Relaxed crystal structures

Ce2SbN (R-3m), relaxed in r2SCAN:
{"group": "R-3m", "cell": {"a": 3.933, "c": 21.132}, "sites": [["Ce", "6c", 0, 0, 0.2695], ["N", "3a", 0, 0, 0], ["Sb", "3b", 0, 0, 0.5]]}

Ce2NTe (R-3m), relaxed in r2SCAN:
{"group": "R-3m", "cell": {"a": 3.91, "c": 21.515}, "sites": [["Ce", "6c", 0, 0, 0.2718], ["N", "3a", 0, 0, 0], ["Te", "3b", 0, 0, 0.5]]}
